Relaxed structures: amorphous In57Zn35Sn8 oxide

A learned potential made each cell by melting and quenching, and DFT then relaxed it at 0 K.

A cell of the glass, with its volume free (In24O57Sn3Zn15), relaxed in r2SCAN+rVV10:
99
Lattice="10.9863 0 0 0 10.9863 0 0 0 10.9863" pbc="T T T"
O 7.087 2.82 0.158
O 2.169 1.521 0.33
O 0.684 9.806 0.313
O 3.691 6.863 0.387
O 9.111 8.058 0.364
O 9.282 4.805 0.671
In 7.898 6.36 0.739
O 0.969 6.67 0.902
In 0.258 0.628 1.145
In 9.12 2.757 1.06
Sn 4.554 8.528 1.195
In 6.759 1.034 1.279
O 4.703 1.299 1.3
O 1.793 4.291 1.264
O 9.054 0.403 1.353
O 6.526 8.014 1.497
Sn 8.071 9.517 1.501
Zn 10.965 5.021 1.553
In 3.236 2.832 1.659
In 0.134 8.381 1.678
Zn 6.356 3.846 1.782
O 4.564 4.457 1.802
O 3.35 9.836 2.078
O 10.867 2.419 2.27
In 2.709 6.074 2.26
O 7.231 5.467 2.566
O 7.628 2.635 2.688
O 9.421 8.838 2.848
O 6.809 10.515 2.848
Zn 4.173 0.402 3.007
O 4.18 7.44 2.974
O 0.741 10.67 3.19
O 1.377 7.762 3.339
O 10.238 5.104 3.388
O 2.862 1.951 3.48
Zn 8.506 4.515 3.722
In 5.88 6.554 3.681
In 0.52 1.647 4.043
O 2.332 5.173 4.153
In 2.548 9.361 4.172
Zn 7.895 1.789 4.377
In 0.444 6.248 4.53
In 10.16 9.83 4.569
O 4.338 10.449 4.684
O 9.631 0.972 4.892
In 6.394 9.887 4.908
In 3.112 3.343 5.04
O 4.972 5.2 4.999
O 6.707 7.832 5.014
O 7.718 3.691 5.26
O 10.268 7.801 5.395
O 6.849 0.837 5.709
O 1.331 2.382 5.769
O 1.009 10.095 5.844
O 8.421 9.642 5.911
Zn 5.87 3.801 5.974
Zn 8.4 7.681 6.047
O 2.905 8.231 6.033
In 3.473 6.246 6.089
O 4.566 2.421 6.226
O 1.104 6.122 6.492
In 8.661 0.498 6.839
O 3.063 4.418 6.928
In 0.775 8.163 6.934
Zn 5.227 0.839 6.964
In 1.277 0.784 7.229
In 8.364 4.092 7.214
O 8.154 6.196 7.293
O 10.188 3.357 7.409
In 1.018 4.232 7.412
O 5.478 10.057 7.609
O 4.696 6.941 7.798
O 6.309 4.29 7.946
O 10.372 0.446 8
In 3.785 8.902 7.968
O 7.974 2.054 8.183
Zn 3.776 3.193 8.285
O 1.856 2.436 8.445
Sn 6.461 6.332 8.415
O 10.542 8.692 8.489
O 2.475 10.603 8.598
O 2.104 7.915 8.761
Zn 9.838 2.07 8.894
O 4.845 1.677 9.016
O 7.208 8.085 9.059
Zn 6.498 2.672 9.304
O 0.647 4.997 9.356
Zn 9.042 8.265 9.379
Zn 6.256 9.737 9.378
Zn 1 9.509 9.481
O 3.354 4.395 9.884
In 2.067 6.307 10.044
In 3.65 0.467 10.284
In 1.37 3.281 10.325
O 6.48 5.693 10.344
O 4.443 9.484 10.345
O 10.544 2.184 10.615
Zn 4.734 5.181 10.917
O 7.051 10.426 10.941

A cell of the glass, with its volume free (In24O57Sn3Zn15), relaxed in r2SCAN+rVV10:
99
Lattice="10.795 0 0 0 10.795 0 0 0 10.795" pbc="T T T"
O 10.73 7.678 0.118
O 7.32 2.088 0.181
Sn 10.711 9.768 0.172
O 4.717 3.348 0.282
In 9.056 6.321 0.38
Zn 2.962 4.187 0.672
O 3.274 0.796 0.757
O 10.769 0.873 0.872
Zn 8.835 1.142 1.002
O 1.737 9.199 1.2
O 5.822 10.339 1.19
O 7.484 7.676 1.311
Zn 6.299 3.519 1.443
O 7.613 4.935 1.493
In 3.769 9.68 1.543
O 4.484 7.562 1.576
In 1.573 1.809 1.752
Zn 6.304 6.343 2.075
Sn 0.677 7.719 2.129
O 9.937 9.231 2.118
O 1.841 6.125 2.406
O 2.633 3.443 2.549
O 9.792 6.549 2.475
O 10.52 3.572 2.649
O 5.731 2.158 2.733
Zn 6.664 0.526 2.827
Zn 8.965 4.797 2.879
O 8.713 0.97 2.965
O 5.213 4.985 3.12
In 8.352 8.199 3.12
In 3.694 6.427 3.201
O 3.919 10.215 3.562
O 1.095 1.007 3.688
In 1.164 4.638 3.76
In 10.404 10.361 3.777
In 4.284 3.112 3.893
O 1.153 8.706 3.904
O 7.1 6.764 3.985
O 6.999 9.811 4.01
In 9.793 2.355 4.177
O 8.491 4.122 4.746
Zn 6.519 4.946 4.749
In 5.198 9.148 4.842
O 3.999 7.496 4.887
In 2.527 0.014 4.989
O 2.991 4.801 4.953
O 9.339 8.796 4.957
O 0.187 6.051 5.112
O 3.263 1.975 5.486
O 0.313 3.432 5.472
O 9.688 0.77 5.562
O 5.695 3.239 5.562
In 0.436 8.016 5.747
Zn 7.494 7.27 5.792
In 7.995 10.245 5.958
Zn 7.519 2.898 6.205
Sn 9.919 4.941 6.418
In 4.024 6.072 6.439
O 1.274 9.951 6.436
O 4.286 10.362 6.375
O 6.097 5.924 6.501
In 2.114 3.415 6.611
O 6.504 8.77 6.579
In 4.977 1.546 6.781
O 7.056 1.129 6.855
O 8.844 6.606 6.984
O 8.565 3.889 7.439
In 10.681 0.495 7.484
O 9.124 9.838 7.726
O 3.42 4.561 7.778
O 0.644 4.714 7.828
O 3.384 7.512 7.805
O 0.649 7.576 7.826
O 1.391 1.922 7.945
In 4.944 9.174 8.102
Zn 1.993 8.975 8.245
Zn 9.627 8.001 8.31
In 6.97 6.294 8.372
Zn 1.917 6.101 8.614
O 4.373 1.877 8.763
Zn 8.084 0.322 8.893
O 9.476 1.779 8.925
Zn 4.553 3.897 9.189
O 6.39 4.555 9.239
O 0.784 10.336 9.249
In 0.224 3.271 9.345
O 3.41 9.82 9.347
O 6.265 10.511 9.252
In 2.511 0.946 9.527
In 8.045 3.362 9.457
O 8.278 7.423 9.534
O 5.636 7.661 9.501
O 9.601 4.518 10.238
O 2.788 5.739 10.324
Zn 4.127 7.01 10.463
O 1.771 2.814 10.599
In 6.963 9.01 10.639
O 8.736 10.223 10.634
In 5.327 1.225 10.702

A cell of the glass, with its volume free (In24O58Sn4Zn14), relaxed in r2SCAN+rVV10:
100
Lattice="10.8459 0 0 0 10.8459 0 0 0 10.8459" pbc="T T T"
In 8.231 0.879 0.043
O 4.048 5.552 0.114
O 3.284 2.741 0.218
O 1.077 5.348 0.307
In 5.531 10.175 0.291
O 7.548 9.641 0.495
O 9.679 7.838 0.573
O 3.516 10.672 0.717
Zn 0.508 0.355 0.753
Zn 8.45 6.121 0.822
O 6.212 1.289 0.924
In 6.664 3.537 0.896
In 10.364 3.738 1.007
In 5.287 6.954 1.239
O 8.479 2.748 1.324
O 2.192 8.186 1.264
O 9.534 0.368 1.595
In 3.076 4.541 1.712
O 6.867 5.554 1.838
In 0.616 6.931 1.822
In 4.202 1.627 1.871
In 9.161 9.29 2.08
O 5.12 3.483 2.222
O 4.996 8.819 2.176
O 9.775 5.581 2.302
Sn 3.001 9.626 2.521
O 1.319 10.798 2.462
O 4.345 5.981 2.933
O 2.704 2.851 2.958
O 10.537 2.848 3.079
O 1.681 5.519 3.092
In 8.722 1.695 3.21
O 10.517 8.151 3.338
O 4.182 0.21 3.414
O 7.755 8.653 3.455
In 5.977 4.768 3.663
Zn 5.728 9.8 3.681
In 1.234 1.616 3.781
In 8.852 6.809 3.883
O 7.035 0.5 3.989
Zn 0.243 4.522 4.011
Zn 2.971 6.76 4.051
O 2.516 8.588 4.182
O 9.711 10.772 4.303
O 7.639 3.184 4.389
Zn 2.984 3.962 4.642
O 7.163 5.941 4.87
In 0.546 9.434 4.955
O 4.829 3.634 5.087
O 1.776 0.259 5.178
O 9.982 5.542 5.225
Sn 8.106 9.919 5.164
O 1.317 3.314 5.313
In 6.241 1.951 5.475
O 6.19 9.093 5.591
Zn 8.5 4.262 5.79
O 3.176 5.802 5.779
O 8.883 8.079 5.867
O 0.891 7.837 6.308
In 6.938 7.231 6.506
O 7.591 0.416 6.638
O 4.78 1.057 6.663
In 2.791 0.462 6.891
In 4.697 4.621 6.949
Sn 10.169 6.747 6.911
O 10.588 10.375 6.932
In 2.864 7.494 7.02
O 9.628 3.075 7.141
O 6.505 3.38 7.203
In 0.92 3.533 7.322
O 8.343 5.76 7.387
In 5.673 10.097 7.439
O 5.13 6.605 7.476
O 3.556 9.441 7.559
In 9.337 0.995 7.695
O 0.417 5.402 7.993
O 1.757 1.8 8.067
O 7.006 8.566 8.231
O 3.179 4.323 8.368
Zn 0.122 9.571 8.619
Zn 6.165 2.003 8.664
In 8.199 4.074 8.662
O 9.987 7.738 8.742
O 2.13 7.42 8.984
O 5.69 0.268 9.234
O 8.164 2.016 9.164
Zn 5.706 7.209 9.175
O 9.228 10.371 9.423
Zn 2.493 5.701 9.69
O 6.232 3.818 9.756
Zn 10.677 6.128 9.755
Sn 8.372 8.547 9.796
Zn 4.32 3.825 9.876
O 1.277 10.409 9.925
Zn 1.991 1.783 9.967
In 2.751 8.996 10.198
O 9.251 4.853 10.322
O 7.167 6.992 10.425
O 4.731 8.324 10.375
O 0.297 2.147 10.817

A cell of the glass, with its volume free (In24O57Sn3Zn15), relaxed in r2SCAN+rVV10:
99
Lattice="10.7688 0 0 0 10.7688 0 0 0 10.7688" pbc="T T T"
In 7.147 2.037 0.123
In 9.162 4.983 0.246
O 2.944 8.964 0.234
O 9.093 1.228 0.471
O 0.244 9.605 0.507
O 8.741 6.92 0.663
Zn 6.603 9.584 0.701
O 5.814 0.608 0.808
In 0.16 2.423 0.759
O 5.091 3.399 0.774
O 1.151 6.485 1.194
O 3.042 1.099 1.257
O 1.909 3.543 1.41
In 10.337 7.862 1.426
O 5.313 8.246 1.494
In 3.269 7.272 1.676
In 1.79 10.309 1.76
O 9.797 3.902 2.04
O 7.796 9.562 2.251
In 9.014 0.361 2.512
O 0.276 0.927 2.501
O 7.543 1.979 2.462
Zn 5.29 4.483 2.499
Zn 0.884 4.922 2.495
Zn 5.674 1.268 2.657
O 3.79 5.641 2.833
In 2.871 2.47 2.971
O 2.244 8.683 3.035
O 7.023 4.859 3.309
In 6.298 8.585 3.332
O 10.095 8.621 3.267
O 4.79 2.825 3.6
Sn 8.382 3.366 3.669
O 5.319 10.5 3.807
O 2.466 0.582 4.048
O 1.18 6.088 4.077
O 1.26 3.109 4.202
O 9.411 1.58 4.548
In 3.529 9.547 4.549
Zn 3.241 6.326 4.572
Sn 0.658 8.032 4.568
Sn 0.647 1.222 4.675
Zn 8.078 6.025 4.704
O 4.804 7.78 4.655
O 9.411 4.674 4.769
O 7.535 7.855 4.848
O 7.155 2.714 5.301
Zn 0.512 4.601 5.255
O 0.127 10.045 5.338
Zn 5.539 0.67 5.525
In 5.405 3.81 5.506
O 2.317 8.003 5.666
O 3.834 5.059 5.876
O 10.116 7.499 6.047
In 8.736 9.112 6.091
O 6.846 5.409 6.227
O 7.207 10.686 6.18
In 5.904 7.263 6.406
O 4.626 2.074 6.534
O 4.136 10.153 6.478
In 8.439 1.614 6.585
O 1.15 1.558 6.726
O 0.993 4.86 7.088
Zn 0.452 10.386 7.254
Zn 3.105 8.613 7.353
In 3.044 0.892 7.498
O 9.278 3.178 7.59
O 7.345 8.329 7.562
O 9.363 10.717 7.629
In 3.135 5.35 7.789
In 0.007 6.631 7.827
O 4.32 7.19 7.801
In 7.693 4.488 7.967
In 0.526 3.127 8.335
O 5.523 4.313 8.325
O 1.973 9.889 8.251
In 6.719 10.271 8.271
Zn 5.298 2.413 8.387
O 7.013 1.549 8.702
O 9.047 5.867 8.725
O 1.801 6.824 8.871
O 10.264 8.448 8.973
O 2.533 3.915 9.172
O 3.838 1.529 9.301
O 5.021 9.749 9.272
In 8.251 7.681 9.455
O 0.548 1.428 9.656
Zn 1.41 8.643 9.749
O 6.407 6.784 9.814
In 9.824 10.623 9.767
In 4.627 7.859 9.879
O 7.877 9.694 9.999
O 7.544 3.984 10.239
O 0.076 4.18 10.187
In 5.578 4.989 10.331
Zn 1.77 5.377 10.402
Zn 4.118 0.086 10.636
Zn 3.271 2.833 10.716
O 3.771 6.096 10.669
